Computed properties of K2MgGeSeS3 (Cm)

K2MgGeSeS3 was derived from K2MgGeSe4 (I-42m; itself a constructed crystal) by replacing 75% of the Se by S in an ordered pattern.

Method
We optimised the atoms and lattice with plane-wave r2SCAN in our DFT code, keeping the symmetry. We then ran the hybrid HSE06 (our DFT code) on the result. For comparison we relaxed it with PBEsol (our DFT code).

Computing times, on virtual CPUs of a shared AMD EPYC server
Method | k-points | One run
r2SCAN (our DFT code) | 5×5×5 | 1.8 min on 1 CPU
PBEsol (our DFT code) | 5×5×5 | 58 s on 1 CPU
r2SCAN+rVV10 (VASP) | 5×5×5 | not given
MS-B86bl (VASP) | 5×5×5 | not given
HSE06 (our DFT code) | 3×3×3 | 75 s on 1 CPU
One run is the wall time to compute the 8-atom cell from scratch, at fixed geometry with those k-points, plus any analysis of its bands, orbitals and charges, which differs between methods.

The formation energy's elemental references include the S8 molecule.

Structure
data_K2MgGeSeS3
_symmetry_space_group_name_H-M 'Cm'
_symmetry_Int_Tables_number 8
_cell_length_a 6.469
_cell_length_b 11.137
_cell_length_c 6.36
_cell_angle_alpha 90
_cell_angle_beta 120
_cell_angle_gamma 90
loop_
_atom_site_label
_atom_site_fract_x
_atom_site_fract_y
_atom_site_fract_z
Mg1 0.9981 0 0.9878
K1 0.2494 0.2457 0.4994
Ge1 0.4948 0 0.9981
S1 0.2772 0.1564 0.9982
S2 0.5639 0 0.6861
Se1 0.89 0 0.3329

Stability
At 0 K, r2SCAN finds no imaginary vibration at the zone centre. Its r2SCAN energy of mixing from K2MgGeSe4 and K2MgGeS4 in the I-42m structure is +4 meV/atom.

Properties
Property | Method and value
Band gap (eV) | r2SCAN gives 3.03, HSE06 gives 3.69, PBEsol gives 2.45
Formation energy (eV/atom) | r2SCAN gives −1.217, PBEsol gives −1.040
Volume per atom (Å³) | r2SCAN gives 24.80, PBEsol gives 24.02
Mean static permittivity | r2SCAN gives 7.6, PBEsol gives 8.4

In r2SCAN the gap is indirect; the valence edge is mainly S p and Se p; the conduction edge is mainly Ge s and S p. Local-orbital vdW-DF2 in the program SIESTA disagrees on the volume per atom, giving 26.74 Å³. MS-B86bl in the program VASP disagrees on the volume per atom, giving 26.64 Å³.